Relaxed surfaces of La4Bi2O (I4/mmm)

Miller indices refer to the conventional cell with roughly a = 4.8 Å, c = 18.0 Å. A slab's termination, or an adsorbate's site, needn't be the most stable one. Unless it was free, the lattice is the bulk crystal's, which may come from another functional.

A (001) slab with La2O beyond the crystal's formula (Bi2La6O2), relaxed in r2SCAN+rVV10:
10
Lattice="4.7988 0 0 0 4.7988 0 0 0 24.667" pbc="T T F"
La 2.399 0 7.848
La 0 2.399 7.848
O 0 0 8.272
Bi 2.399 2.399 10.351
La 0 0 10.959
La 2.399 2.399 13.708
Bi 0 0 14.316
O 2.399 2.399 16.396
La 2.399 0 16.819
La 0 2.399 16.819
